Relaxed structures: amorphous Si52Y28B20 oxynitride with 48% N

A learned potential made each cell by melting and quenching, and DFT then relaxed it at 0 K.

A cell of the glass, with its volume free (B8N28O30Si21Y12), relaxed in r2SCAN+rVV10:
99
Lattice="10.6873 0 0 0 10.6873 0 0 0 10.6873" pbc="T T T"
Y 3.729 2.531 0.037
Y 0.556 7.886 0.082
O 10.058 4.796 0.212
N 7.786 10.426 0.187
N 8.506 2.883 0.269
O 9.031 7.674 0.277
O 4.806 0.511 0.448
Si 6.927 3.529 0.684
O 3.699 4.725 0.689
N 2.008 9.552 0.873
B 1.925 0.164 1.048
B 9.632 3.687 0.955
Si 3.449 8.6 0.997
N 6.687 5.119 1.161
O 2.607 7.146 1.329
N 1.991 1.453 1.387
Y 7.39 8.644 1.6
Y 8.364 1.017 1.904
Si 3.232 5.691 1.882
Si 4.994 0.033 2.01
O 6.753 2.647 2.171
N 10.147 3.313 2.203
N 4.578 9.05 2.186
O 6.541 10.617 2.544
O 1.8 5.159 2.593
Si 6.166 5.579 2.688
N 4.536 6.119 2.87
N 4.155 1.208 3.004
Si 2.446 1.438 3.02
Si 0.705 3.965 3.125
O 7.081 6.947 3.144
O 10.619 7.557 3.319
N 8.866 9.496 3.319
B 6.574 3.02 3.539
B 10.156 8.819 3.631
O 1.816 0.22 3.893
N 1.802 2.821 3.853
N 6.742 4.406 3.899
Y 5.322 8.087 4.151
O 6.247 2.023 4.414
Y 8.972 6.258 4.393
O 0.059 4.757 4.451
Y 1.873 6.628 4.545
Si 4.857 1.148 4.607
N 10.548 9.548 4.816
B 9.103 9.898 4.771
O 3.076 4.813 5.191
N 4.832 10.249 5.178
Si 2.668 3.254 5.264
B 6.87 4.995 5.269
Si 1.039 10.631 5.282
O 3.882 2.197 5.449
O 3.523 7.943 5.417
O 5.983 6.027 5.536
N 8.074 4.786 6.048
O 8.527 7.492 5.999
N 8.358 10.107 6.019
O 8.273 2.055 6.138
Si 3.728 9.454 6.141
O 0.366 1.076 6.213
Y 10.01 3.154 6.163
O 2.201 10.047 6.307
O 1.017 6.712 6.401
O 1.876 3.168 6.737
Y 4.465 5.261 6.876
Si 7.817 0.78 6.997
Si 8.787 8.731 6.967
O 10.376 8.705 7.407
O 6.352 0.58 7.633
O 4.276 9.124 7.673
Si 7.855 4.85 7.758
Si 0.747 7.447 7.812
Si 2.689 2.773 8.161
N 4.235 3.361 8.23
N 6.26 4.626 8.198
Y 0.899 10.653 8.339
N 9.277 3.817 8.369
O 3.894 6.587 8.39
N 8.821 0.902 8.484
O 2.698 1.192 8.586
N 8.076 8.909 8.56
N 1.823 8.47 8.661
B 5.522 3.54 8.824
N 8.389 6.083 8.848
Si 3.443 8.118 8.761
N 0.356 6.371 9.041
Si 9.845 5.27 9.33
Si 9.191 2.351 9.377
Y 5.786 10.088 9.375
N 1.932 3.573 9.483
Si 8.074 7.527 9.628
Si 8.805 10.205 9.566
B 0.952 2.765 9.821
N 0.025 1.84 9.906
O 10.329 9.782 9.953
Y 5.282 5.901 10.144
N 5.831 3.103 10.17
N 4.198 8.411 10.208
O 6.607 7.679 10.316

A cell of the glass, with its volume free (B8N27O30Si21Y11), relaxed in r2SCAN+rVV10:
97
Lattice="10.7458 0 0 0 10.7458 0 0 0 10.7458" pbc="T T T"
B 0.37 0.617 0.089
B 10.518 2.824 0.084
O 0.863 1.971 0.177
N 9.783 0.265 0.563
Si 5.917 6.446 0.571
O 7.368 7.173 0.604
N 7.059 1.355 0.825
O 3.629 0.898 0.895
N 9.498 2.844 1.094
Y 9.434 7.194 1.14
O 4.804 7.544 1.09
Y 5.647 10.099 1.113
Si 3.207 7.848 1.154
Si 8.67 1.306 1.436
O 0.655 8.518 1.432
O 2.475 6.458 1.624
O 5.94 5.209 1.709
O 8.561 4.969 1.79
Y 5.05 2.759 1.877
O 3.35 9.328 1.948
B 9.465 3.901 2.082
Si 3.185 0.243 2.319
O 3.34 4.062 2.713
Y 10.659 10.102 2.659
Si 7.183 4.909 2.755
O 8.836 8.74 2.824
Si 2.85 5.626 2.972
N 8.674 0.74 3.099
N 4.567 0.847 3.133
O 6.921 3.339 3.148
N 1.773 0.61 3.155
O 10.233 6.445 3.163
N 10.265 3.912 3.278
N 6.298 9.638 3.281
B 0.069 5.264 3.452
Si 7.922 9.954 3.57
O 1.438 5.257 3.786
N 3.784 6.694 3.836
Y 1.754 2.977 3.943
N 7.372 5.816 4.121
Si 5.046 10.379 4.236
Y 8.389 2.718 4.81
B 4.465 6.176 4.792
Y 8.957 7.268 4.838
Si 1.805 10.66 4.8
N 0.448 9.629 4.871
N 3.39 10.061 5.12
N 8.419 9.657 5.269
N 1.382 1.407 5.676
Si 6.791 5.534 5.686
N 5.076 5.458 5.767
N 5.682 10.443 5.792
N 3.003 3.549 5.863
Si 10.047 9.721 6.083
O 9.958 5.9 6.239
O 7.413 4.166 6.323
N 7.647 1.294 6.399
Si 7.251 10.347 6.36
O 7.231 6.872 6.487
O 9.897 2.875 6.557
Si 4.181 10.418 6.635
Si 2.578 2.18 6.719
Si 3.894 4.666 6.748
Si 0.174 1.659 6.924
O 9.817 8.354 7.046
N 10.241 0.172 7.254
O 2.997 5.941 7.271
N 3.55 1.03 7.385
Si 10.097 6.775 7.612
B 8.005 1.418 7.662
O 4.537 9.428 7.925
N 7.306 9.672 7.934
N 1.329 2.439 8.037
O 4.622 3.964 8.019
B 1.881 5.864 8.031
O 0.943 6.828 8.019
Y 8.661 4.107 8.17
Y 7.035 7.292 8.647
B 0.985 3.592 8.815
O 1.699 4.731 8.837
N 8.978 6.205 8.756
Si 5.832 9.991 8.8
N 8.309 1.574 8.959
Y 9.385 10.095 9.118
N 5.528 0.766 9.457
O 6.686 3.388 9.549
Si 5.217 4.217 9.522
Y 3.136 1.357 9.59
O 10.553 3.602 9.663
N 5.587 5.828 9.788
Si 6.844 1.736 9.906
O 10.366 8.279 9.979
O 6.064 8.951 10.029
N 1.243 10.487 10.16
O 4.306 3.313 10.536
O 2.507 8.137 10.451
Si 1.03 8.858 10.6

A cell of the glass, with its volume free (B9N28O30Si21Y11), relaxed in r2SCAN+rVV10:
99
Lattice="10.7773 0 0 0 10.7773 0 0 0 10.7773" pbc="T T T"
Si 5.912 3.294 0.068
B 9.688 10.684 0.109
O 10.383 2.266 0.238
O 5.909 5.008 0.342
O 8.537 5.507 0.424
N 4.318 3.043 0.549
O 6.823 7.593 0.466
O 1.951 9.539 0.542
Si 3.076 1.915 0.674
Y 3.38 5.269 0.695
Si 1.15 8.098 0.726
O 3.825 0.476 1.082
O 2.308 7.055 1.132
O 6.881 2.736 1.305
N 9.056 10.617 1.287
Y 5.993 0.607 1.734
B 8.496 5.245 1.774
N 1.931 2.02 1.959
N 0.18 8.521 2.155
Y 9.869 2.05 2.29
O 9.455 4.385 2.272
O 7.477 5.722 2.531
Si 9.732 9.666 2.535
Y 2.027 10.537 2.53
O 2.572 4.322 2.643
B 1.684 3.171 2.765
O 4.666 5.732 2.889
O 5.384 9.728 3.023
Y 6.083 3.986 3.074
O 0.574 6.056 3.121
Y 6.177 7.584 3.069
O 8.408 8.906 3.212
Si 10.516 4.741 3.533
O 5.786 1.829 3.639
N 0.556 3.298 3.616
Si 0.489 7.596 3.557
N 10.641 10.648 3.698
Si 3.487 5.03 3.845
N 8.376 1.179 4.014
B 4.355 9.591 3.984
O 1.862 8.261 4.154
N 3.392 10.597 4.348
N 4.366 8.188 4.509
O 4.176 3.778 4.594
Si 7.076 1.932 4.724
O 9.548 5.247 4.701
O 10.144 7.798 4.712
O 2.816 6.141 4.758
Si 8.626 8.431 4.829
Si 9.493 0.333 4.919
N 7.406 3.576 4.873
B 2.952 7.568 4.889
N 7.248 7.506 5.025
Y 4.167 1.65 5.485
Si 8.519 4.497 5.713
N 8.78 9.805 5.837
Y 1.601 10.09 5.936
O 6.284 1.298 6.024
O 10.38 1.175 6.066
B 6.82 6.661 6.083
Si 4.635 8.268 6.244
N 2.922 8.003 6.388
N 7.678 5.639 6.643
N 5.542 6.872 6.735
N 9.794 3.891 6.83
O 5.253 9.601 6.882
N 2.789 0.752 7.202
Si 9.947 2.232 7.291
O 0.559 8.526 7.284
Y 7.179 10.505 7.253
Si 10.528 5.241 7.607
Si 1.815 7.532 7.622
N 1.37 5.781 7.651
N 8.45 1.705 7.939
O 2.936 3.414 7.855
B 8.072 5.916 7.999
Si 2.213 1.955 8.215
N 0.496 2.199 8.333
N 9.431 6.236 8.3
Si 5.458 6.444 8.367
Si 2.521 4.831 8.593
B 7.54 2.35 8.698
Y 9.806 8.513 8.833
N 3.904 5.864 8.882
N 7 6.018 8.971
N 2.543 8.079 9.049
O 7.566 9.017 9.012
B 3.689 7.331 9.218
N 5.047 7.872 9.336
N 6.514 2.81 9.371
Y 3.407 10.09 9.799
N 10.391 10.694 9.756
Si 0.4 1.482 9.882
N 2.224 1.452 9.953
Si 6.345 8.705 10.046
O 1.96 4.536 10.059
O 0.052 7.728 10.413
Si 7.116 6.042 10.659
O 5.756 10.069 10.65

A cell of the glass, with its volume free (B8N28O30Si21Y12), relaxed in r2SCAN+rVV10:
99
Lattice="10.8077 0 0 0 10.8077 0 0 0 10.8077" pbc="T T T"
N 8.901 2.188 0.127
O 3.187 10.208 0.073
O 0.956 2.757 0.236
O 9.707 5.909 0.252
O 10.216 8.336 0.284
N 0.054 0.251 0.627
O 4.363 6.441 0.641
O 6.461 0.362 0.675
O 4.195 1.757 0.969
Y 4.548 3.973 0.985
Y 8.258 4.417 1.001
O 1.864 6.883 1.066
Y 4.975 9.563 1.353
Y 2.104 1.014 1.501
O 6.262 5.225 1.682
Y 8.145 0.607 1.959
Y 0.017 6.798 1.956
Si 5.407 6.582 2.066
N 6.366 7.937 2.194
O 7.317 2.659 2.382
N 10.036 4.509 2.586
O 0.967 2.167 2.925
O 3.639 3.874 2.891
N 3.036 10.19 2.899
O 8.605 9.367 3.061
B 2.067 9.309 3.15
N 6.171 10.47 3.226
O 4.371 6.574 3.314
Si 6.99 9.013 3.351
Si 10.714 3.199 3.487
B 9.178 5.233 3.546
N 1.202 8.353 3.527
O 9.4 6.605 3.785
Si 7.761 2.992 3.903
N 9.318 2.147 4.024
N 8.031 4.632 4.133
Y 4.428 0.229 4.513
Si 3.649 3.993 4.472
Y 10.087 8.898 4.62
O 0.428 4.004 4.816
Y 2.978 7.295 4.786
B 9.541 1.148 4.956
O 6.694 2.314 4.983
O 3.449 2.413 5.011
O 6.964 8.421 4.965
O 5.129 4.393 5.141
N 2.613 5.055 5.355
B 1.207 4.848 5.499
N 9.657 0.049 5.64
Y 7.683 6.285 5.552
N 4.284 8.94 5.672
Si 5.927 3.311 6.048
O 9.518 7.669 6.262
Si 5.844 8.631 6.262
N 2.991 0.284 6.388
Si 3.154 1.904 6.619
O 0.662 5.659 6.553
O 7.115 4.146 6.802
N 5.947 7.023 6.852
N 1.882 8.234 6.874
Si 3.101 9.493 6.905
N 4.871 2.497 7.137
N 9.83 3.042 7.084
Si 10.23 6.555 7.197
O 8.942 5.571 7.289
N 1.984 2.817 7.377
N 6.33 9.803 7.378
Si 8.598 3.977 7.603
Y 8.5 10.678 7.605
B 5.376 6.212 7.709
Y 2.613 4.919 7.942
Si 0.39 2.788 7.971
N 7.465 1.744 8.236
O 4.754 5.346 8.385
Si 5.784 1.932 8.457
Si 1.431 7.973 8.513
N 3.652 9.411 8.546
N 10.707 7.136 8.696
Si 5.301 9.84 8.779
O 0.055 1.536 8.995
O 0.714 4.099 9.108
O 8.267 4.081 9.238
N 5.044 0.675 9.269
O 2.513 6.869 9.276
O 9.486 9.994 9.307
N 1.36 9.361 9.498
N 7.971 7.327 9.619
Si 7.803 2.548 9.688
B 2.762 9.729 9.676
B 6.955 8.107 9.877
Si 9.559 7.178 10.027
N 5.88 8.881 10.059
N 6.114 2.814 10.175
B 1.434 3.836 10.287
Si 10.712 9.763 10.331
N 2.654 4.548 10.537
Si 10.498 1.682 10.584
Si 5.41 1.34 10.779
Si 2.828 6.247 10.803

A cell of the glass, with its volume free (B8N27O30Si21Y11), relaxed in r2SCAN+rVV10:
97
Lattice="10.7183 0 0 0 10.7183 0 0 0 10.7183" pbc="T T T"
O 5.257 5.379 0.219
N 7.944 1.843 0.26
N 3.075 0.424 0.416
N 3.408 3.377 0.502
N 3.304 7.23 0.52
O 0.114 3.792 0.631
N 8.848 7.637 0.586
O 0.902 8.45 0.634
O 9.944 10.603 0.578
Y 8.784 3.913 0.673
Si 6.658 0.942 0.879
Y 1.697 4.852 1.115
Si 3.65 1.868 1.206
Si 4.772 6.619 1.169
N 6.155 7.588 1.18
Si 2.264 8.075 1.581
B 2.749 0.018 1.792
N 5.358 1.637 1.816
Si 7.745 7.005 1.772
O 7.312 10.487 1.848
O 7.938 5.42 1.983
N 2.713 9.459 2.45
Y 9.394 9.52 2.371
N 2.635 1.337 2.569
O 4.394 6.015 2.643
O 1.709 6.856 2.573
O 10.405 1.757 2.676
Y 5.96 9.175 2.94
O 1.408 3.704 3.22
N 7.801 7.95 3.206
Si 1.2 1.962 3.256
Si 5.603 1.797 3.527
N 10.149 7.602 3.667
B 4.609 6.435 3.931
O 4.704 3.051 4.036
Si 0.961 7.122 4.058
B 8.83 7.463 4.093
O 5.062 0.33 4.317
O 5.046 7.667 4.304
N 7.05 1.783 4.415
B 1.664 4.284 4.461
O 9.231 10.327 4.476
Y 9.322 1.738 4.551
N 0.975 1.411 4.853
O 4.358 5.517 4.904
N 1.219 5.571 4.857
Y 2.896 9.966 4.905
O 1.785 8.127 5.001
Si 4.119 3.943 5.233
N 2.475 3.572 5.441
O 8.432 7.049 5.407
Si 6.359 0.652 5.568
B 8.643 9.849 5.646
N 7.201 9.908 5.753
Si 1.958 2.021 6.062
Y 6.062 8.06 6.434
O 3.068 0.921 6.452
Si 1.459 5.856 6.528
O 4.326 9.279 6.451
Si 9.338 7.519 6.706
N 9.526 9.294 6.695
O 9.315 2.451 6.784
N 4.704 3.957 6.822
N 5.799 1.287 7.036
O 3.004 6.392 6.991
N 10.713 6.595 7.139
O 1.23 2.25 7.504
Si 5.821 2.864 7.545
B 8.697 3.513 7.54
Si 4.231 5.401 7.625
N 7.337 3.711 7.668
O 1.378 4.8 7.802
O 5.425 6.451 7.929
N 8.256 7.59 8.047
Si 10.475 2.418 8.086
Y 4.193 10.571 8.128
N 9.752 3.994 8.439
Si 8.97 9.149 8.351
Si 10.715 5.412 8.493
O 5.935 9.125 8.748
O 2.431 9.401 8.773
B 6.916 4.083 9.022
O 3.567 5.083 9.11
Y 2.401 7.352 9.129
N 10.234 1.255 9.201
N 5.65 3.368 9.249
O 10.334 8.81 9.276
N 8.073 10.265 9.288
B 6.662 10.093 9.427
Y 6.84 7.046 9.667
O 7.575 4.955 9.806
N 0.404 6.271 9.92
Y 1.109 10.58 10.054
Si 9.011 0.742 10.241
Si 4.461 4.152 10.19
O 5.914 0.173 10.293
Si 10.313 7.659 10.518

A cell of the glass, with its volume free (B8N28O30Si21Y12), relaxed in r2SCAN+rVV10:
99
Lattice="10.5553 0 0 0 10.5553 0 0 0 10.5553" pbc="T T T"
N 4.018 0.182 0.172
Si 2.354 6.018 0.231
O 0.774 5.579 0.356
O 9.508 0.128 0.546
Si 7.782 5.804 0.549
N 5.176 7.533 0.676
B 0.293 10.271 0.701
Si 7.687 0.049 0.759
O 1.287 0.782 0.835
N 0.699 8.916 0.799
Y 9.517 2.327 0.947
O 8.929 4.568 1.071
O 3.627 3.199 1.341
N 7.501 9.094 1.343
N 7.522 1.481 1.618
Si 10.471 5.005 1.629
Y 5.078 5.166 1.619
Y 3.577 8.647 1.66
N 2.928 6.14 1.786
Si 6.349 7.975 1.816
O 0.534 3.544 1.97
Y 9.404 8.088 1.984
N 7.213 6.439 2.079
O 6.58 3.59 2.477
Y 2.218 2.214 2.672
B 6.88 2.226 2.657
N 10.005 5.946 2.965
O 0.005 1.131 3.155
N 5.533 8.57 3.206
Si 2.892 6.211 3.437
O 8.746 9.804 3.52
Y 7.878 4.922 3.676
O 6.674 1.685 3.929
N 3.032 7.875 3.867
O 2.87 0.617 3.959
N 4.408 5.523 3.964
Si 10.144 10.301 4.12
B 0.174 5.851 4.188
N 0.344 8.817 4.244
Y 6.754 10.095 4.245
O 9.022 3.058 4.277
N 1.583 5.615 4.322
Si 10.255 2.083 4.559
B 4.637 4.264 4.624
O 1.101 2.893 4.693
O 3.544 3.331 4.677
Si 1.856 8.487 4.84
Y 5.013 7.428 5.089
O 5.822 3.953 5.155
Si 3.13 0.479 5.535
N 10.105 0.694 5.556
N 10.233 5.989 5.595
O 7.115 8.319 5.662
O 4.757 0.348 5.777
Si 2.32 3.261 5.791
Y 7.427 2.591 5.925
N 7.895 5.098 6.015
Si 1.4 5.778 6.062
N 2.345 9.638 6.084
B 8.983 5.923 6.322
N 1.779 7.449 6.377
O 2.488 1.727 6.461
Y 10.238 8.626 6.669
B 2.809 8.429 6.814
N 6.878 0.528 6.898
N 2.02 4.466 6.864
B 6.721 5.15 6.901
B 5.459 0.463 6.996
Si 7.18 7.601 7.123
O 9.371 2.785 7.185
N 6.033 6.357 7.2
O 4.046 8.177 7.232
N 8.778 7.008 7.39
O 6.494 3.962 7.679
Y 0.391 1.142 7.765
O 9.171 10.131 8.067
O 4.744 0.499 8.157
O 6.868 8.702 8.287
Si 7.543 10.261 8.265
Si 9.419 3.477 8.639
O 9.798 5.049 8.647
O 0.216 7.733 8.776
Si 9.511 6.65 8.972
Y 4.834 7.103 9.127
N 1.599 10.112 9.057
Si 6.512 3.728 9.342
O 10.457 2.537 9.461
O 8.043 3.107 9.494
O 2.569 2.179 9.593
Si 5.254 0.861 9.714
N 5.224 2.656 9.75
N 6.928 0.328 9.761
Si 1.327 8.546 9.775
N 2.616 7.45 9.922
O 3.379 4.859 10
Si 2.487 0.586 10.113
N 6.461 5.159 10.22
Si 3.661 3.211 10.262
N 8.803 6.933 10.424
